Relaxed structures from a DFT study of a vacancy of Al next to a vacancy of O in Al2O3 (R-3c)

They can include metastable forms and reference structures, such as a clean host or a free molecule. Learned potentials proposed many of the starting structures, and made any amorphous part.

A periodic cell (Al151O227, charge -1), relaxed in r2SCAN:
378
Lattice="4.7594 8.2436 12.996 -4.7594 8.2436 -12.996 -11.8986 6.8697 8.664" pbc="T T T"
Al -4.754 8.239 -11.057
Al -7.131 9.614 -10.572
O -4.031 6.98 -9.76
O -4.033 9.509 -9.756
Al -9.517 10.995 -8.904
Al -4.756 10.981 -8.893
Al -4.758 8.217 -8.396
O -3.099 5.607 -7.601
O -3.077 8.158 -7.64
O -5.487 9.726 -7.581
O -8.063 10.991 -7.582
O -3.3 10.992 -7.578
O -10.248 12.257 -7.585
Al -7.134 9.611 -6.729
Al -2.38 6.868 -6.278
Al -9.514 10.991 -6.256
Al -4.752 10.962 -6.233
O -3.982 6.82 -5.546
O -6.421 8.359 -5.417
O -8.601 9.625 -5.417
O -3.835 9.6 -5.409
O -6.413 10.888 -5.419
O -8.789 12.483 -5.418
O -4.033 12.474 -5.411
O -10.972 13.743 -5.417
Al -2.535 4.226 -4.564
Al -4.754 8.054 -4.559
Al -11.896 12.364 -4.575
Al -7.137 12.36 -4.572
Al -2.379 12.356 -4.572
Al -7.098 9.605 -4.082
Al -2.408 9.6 -4.101
Al -14.276 13.737 -4.089
Al -9.518 13.741 -4.093
Al -4.756 13.737 -4.092
O -10.253 9.506 -3.25
O -7.868 11.107 -3.251
O -10.437 12.367 -3.254
O -12.62 13.63 -3.259
O -7.872 13.637 -3.25
O -15.002 15.224 -3.252
O -10.239 15.236 -3.253
O -2.979 5.338 -3.19
O -5.52 7.106 -3.2
O -8.077 8.246 -3.248
O -3.29 8.245 -3.248
O -5.492 9.57 -3.227
O -3.102 11.112 -3.247
O -5.683 12.384 -3.241
O -3.106 13.633 -3.249
Al -2.419 6.838 -2.453
Al -7.081 6.881 -2.456
Al -9.515 10.989 -2.411
Al -4.756 10.997 -2.409
Al -11.897 15.113 -2.409
Al -7.146 15.115 -2.412
Al -2.326 4.163 -1.956
Al -4.782 8.243 -1.956
Al -11.897 12.365 -1.926
Al -7.138 12.364 -1.924
Al -2.377 12.36 -1.925
Al -14.28 16.482 -1.919
O -1.457 2.742 -1.074
O -4.037 3.975 -1.11
O -3.831 6.872 -1.073
O -1.65 8.133 -1.077
O -8.791 9.73 -1.082
O -4.036 9.73 -1.076
O -10.975 10.994 -1.086
O -6.223 11.007 -1.064
O -1.458 10.99 -1.083
O -13.543 12.255 -1.098
O -8.789 12.259 -1.085
O -4.028 12.256 -1.083
O -1.646 13.846 -1.083
O -11.16 13.855 -1.094
O -6.41 13.86 -1.085
O -13.344 15.11 -1.097
O -8.593 15.123 -1.086
O -3.831 15.094 -1.079
O -11.161 16.384 -1.089
O -1.623 5.605 -1.032
O -6.426 8.134 -1.038
Al -4.744 5.5 -0.279
Al -2.386 9.608 -0.251
Al -7.142 9.625 -0.239
Al -14.284 13.729 -0.238
Al -9.52 13.74 -0.242
Al -4.759 13.727 -0.236
Al 0.007 2.753 0.245
Al -7.145 6.89 0.231
Al -2.37 6.867 0.221
Al -9.525 10.993 0.242
Al -4.759 10.984 0.238
Al -0.004 10.987 0.239
Al -11.902 15.111 0.239
Al -7.138 15.113 0.241
Al -2.373 15.103 0.247
O -0.914 1.372 1.087
O -3.099 2.638 1.092
O -5.494 4.232 1.076
O -0.716 4.227 1.103
O -3.304 5.483 1.077
O -5.495 6.748 1.075
O -0.723 6.759 1.1
O -3.108 8.349 1.088
O -7.883 8.357 1.094
O -10.445 9.62 1.082
O -5.686 9.62 1.094
O -0.923 9.615 1.083
O -12.628 10.877 1.08
O -7.875 10.882 1.086
O -3.111 10.877 1.082
O -10.248 12.48 1.081
O -5.489 12.479 1.083
O -0.729 12.474 1.078
O -12.803 13.739 1.071
O -8.06 13.743 1.08
O -3.303 13.736 1.083
O -10.244 15.007 1.074
O -5.489 15.008 1.077
O -0.725 15.001 1.081
O -12.621 16.605 1.077
O -7.867 16.609 1.071
O -3.099 16.594 1.09
O -10.436 17.862 1.079
Al -2.368 4.127 1.932
Al -4.76 8.24 1.913
Al -0.001 8.245 1.927
Al -9.532 8.256 1.93
Al -11.907 12.366 1.933
Al -7.141 12.366 1.921
Al -2.379 12.359 1.926
Al -14.285 16.475 1.928
Al -9.521 16.486 1.923
Al -4.753 16.484 1.923
Al -4.755 5.498 2.394
Al 0.003 5.497 2.415
Al -11.927 9.63 2.428
Al -7.144 9.616 2.407
Al -2.38 9.614 2.402
Al -9.526 13.737 2.407
Al -4.756 13.739 2.41
Al 0 13.737 2.414
Al -11.906 17.856 2.411
Al -7.141 17.864 2.404
O -3.84 4.123 3.246
O -6.41 5.384 3.243
O -4.031 6.979 3.247
O -6.219 8.24 3.248
O 0.719 9.503 3.244
O -11.163 11.101 3.245
O -6.414 11.102 3.246
O -1.657 11.096 3.242
O -13.346 12.368 3.244
O -8.597 12.367 3.248
O -3.842 12.359 3.24
O 0.924 12.362 3.232
O -11.163 13.628 3.248
O -6.411 13.632 3.245
O -1.657 13.624 3.235
O -13.531 15.23 3.23
O -8.787 15.229 3.24
O -4.034 15.233 3.24
O -10.971 16.488 3.246
O -6.221 16.493 3.238
O -1.459 16.487 3.247
O -13.548 17.756 3.244
O -8.788 17.757 3.239
O -4.036 17.757 3.24
O -11.169 19.345 3.247
O -1.651 2.859 3.256
O 0.924 4.121 3.255
O -1.651 5.384 3.254
O -8.792 6.979 3.251
O 0.729 6.979 3.257
O -10.98 8.246 3.252
O -1.462 8.241 3.255
O -8.791 9.507 3.255
O -4.032 9.504 3.252
Al -7.138 6.869 4.088
Al -2.38 6.868 4.091
Al -9.528 10.994 4.092
Al -4.76 10.997 4.077
Al -0.005 11.005 4.09
Al -11.906 15.105 4.09
Al -7.143 15.117 4.086
Al -2.372 15.109 4.096
Al -9.52 19.234 4.091
Al -2.375 4.118 4.58
Al -9.518 8.243 4.575
Al -4.76 8.244 4.566
Al -0.001 8.247 4.576
Al -11.93 12.342 4.582
Al -7.15 12.366 4.567
Al -2.365 12.377 4.58
Al -9.526 16.485 4.572
Al -4.759 16.491 4.569
Al -11.898 20.605 4.575
O -0.729 4.008 5.418
O -7.865 5.606 5.412
O -3.108 5.609 5.415
O 1.651 5.604 5.42
O -10.435 6.866 5.415
O -5.678 6.869 5.413
O -0.922 6.87 5.423
O -7.865 8.129 5.414
O -3.114 8.134 5.422
O 1.652 8.127 5.416
O -10.233 9.719 5.424
O -5.493 9.727 5.414
O -0.742 9.719 5.424
O -12.762 10.951 5.433
O -8.06 10.992 5.414
O -3.306 10.998 5.424
O 1.462 10.956 5.367
O -10.248 12.25 5.416
O -0.733 12.239 5.399
O -5.504 12.252 5.404
O -12.615 13.855 5.42
O -7.875 13.854 5.41
O -3.159 13.855 5.369
O -10.437 15.116 5.413
O -5.696 15.123 5.406
O -0.945 15.108 5.403
O -12.632 16.377 5.407
O -7.873 16.382 5.41
O -3.125 16.386 5.412
O -10.247 17.974 5.411
O -5.494 17.976 5.407
O -12.815 19.236 5.415
O -8.06 19.236 5.409
O -10.244 20.498 5.411
Al -4.779 13.749 6.231
Al -4.755 5.497 6.254
Al 0 5.483 6.258
Al -11.887 9.604 6.259
Al -7.148 9.616 6.252
Al -2.385 9.62 6.253
Al -9.529 13.739 6.252
Al -11.904 17.851 6.252
Al -7.139 17.864 6.255
Al 0 13.733 6.465
Al -7.135 6.871 6.739
Al -2.372 6.874 6.742
Al 2.378 6.872 6.741
Al -9.523 10.993 6.74
Al -4.784 10.983 6.716
Al 0.009 10.993 6.714
Al -11.918 15.103 6.735
Al -7.15 15.12 6.737
Al -2.379 15.119 6.722
Al -9.522 19.233 6.739
O 0.731 12.391 7.499
O -1.565 13.723 7.48
O -1.459 5.501 7.586
O -8.784 6.759 7.579
O -4.024 6.768 7.581
O 0.73 6.754 7.584
O -11.164 8.348 7.583
O -6.402 8.358 7.578
O -1.647 8.373 7.592
O -8.594 9.615 7.581
O -3.831 9.642 7.59
O 0.919 9.597 7.567
O -11.154 10.873 7.603
O -6.417 10.881 7.579
O -1.638 10.917 7.629
O -8.79 12.477 7.581
O -4.096 12.476 7.56
O -10.971 13.74 7.586
O -6.235 13.746 7.577
O -8.791 15.005 7.582
O -4.048 14.998 7.582
O -11.172 16.595 7.577
O -6.411 16.601 7.579
O -8.597 17.861 7.577
O -11.168 19.121 7.577
O -6.409 19.127 7.575
O -8.786 20.72 7.575
O -10.972 21.98 7.579
Al -2.453 12.442 8.257
Al -9.516 8.241 8.426
Al 0.018 8.246 8.413
Al -4.747 8.252 8.417
Al -11.888 12.366 8.434
Al -7.146 12.369 8.417
Al -9.525 16.488 8.422
Al -4.752 16.5 8.42
Al -11.894 20.604 8.426
Al -7.141 9.619 8.899
Al -2.353 9.647 8.909
Al 2.394 9.641 8.882
Al -9.519 13.743 8.904
Al -4.771 13.755 8.892
Al -7.141 17.86 8.905
O -0.729 6.991 9.747
O -8.052 8.246 9.743
O -3.289 8.268 9.747
O -10.24 9.504 9.749
O -5.476 9.52 9.736
O -7.861 11.106 9.748
O -5.664 12.37 9.745
O -7.864 13.628 9.749
O -3.025 13.581 9.732
O -10.246 15.224 9.75
O -8.059 16.485 9.744
O -10.247 17.748 9.742
O -7.866 19.347 9.739
O -10.437 20.606 9.739
O 1.462 8.245 9.753
O -0.705 9.535 9.763
O 1.634 11.074 9.759
O -3.015 11.171 9.759
O -10.432 12.368 9.754
O -5.485 15.215 9.753
Al 2.393 6.865 10.587
Al -9.519 10.989 10.593
Al -4.773 10.99 10.583
Al -7.141 15.119 10.592
Al -9.517 19.235 10.593
Al 0.154 10.829 10.727
Al -4.758 8.246 11.067
Al 0.007 8.182 11.074
Al -7.147 12.369 11.075
Al -9.524 16.492 11.074
Al -4.746 16.481 11.07
Al -2.508 12.382 11.167
O -1.435 11.028 11.842
O -1.645 8.141 11.907
O 3.115 8.123 11.917
O -8.789 9.728 11.911
O -4.019 9.75 11.891
O -6.223 10.987 11.909
O -8.79 12.255 11.916
O -4.091 12.261 11.935
O -1.632 13.805 11.871
O -6.419 13.851 11.918
O -8.6 15.115 11.915
O -3.833 15.09 11.903
O -6.406 16.374 11.914
O -8.783 17.972 11.903
O 0.741 9.662 11.97
Al -2.375 9.621 12.744
Al -7.146 9.612 12.756
Al 2.416 9.605 12.778
Al -9.522 13.739 12.759
Al -4.786 13.767 12.778
Al -7.143 17.867 12.76
Al -9.523 10.988 13.243
Al -4.78 10.994 13.249
Al -7.153 15.122 13.241
Al 0.019 11.007 13.295
Al -9.535 19.243 13.253
O -0.924 9.63 14.065
O -7.866 10.883 14.076
O -3.102 10.894 14.051
O -5.495 12.481 14.088
O -8.061 13.739 14.08
O -3.301 13.742 14.069
O -5.496 15.006 14.084
O -7.87 16.598 14.082
Al -7.147 12.365 14.926
Al -2.383 12.376 14.923
Al -9.523 16.497 14.919
Al -4.765 13.743 15.413
O -1.651 11.105 16.236
O -8.597 12.365 16.246
O -3.838 12.365 16.239
O -6.411 13.628 16.249
O -8.786 15.22 16.246
O -8.81 17.759 16.255
Al -7.141 15.114 17.089
Al -2.378 12.365 17.57
O -7.862 13.845 18.413
O -7.864 16.362 18.415
Al -4.756 13.737 19.253
Al -7.134 15.108 19.736
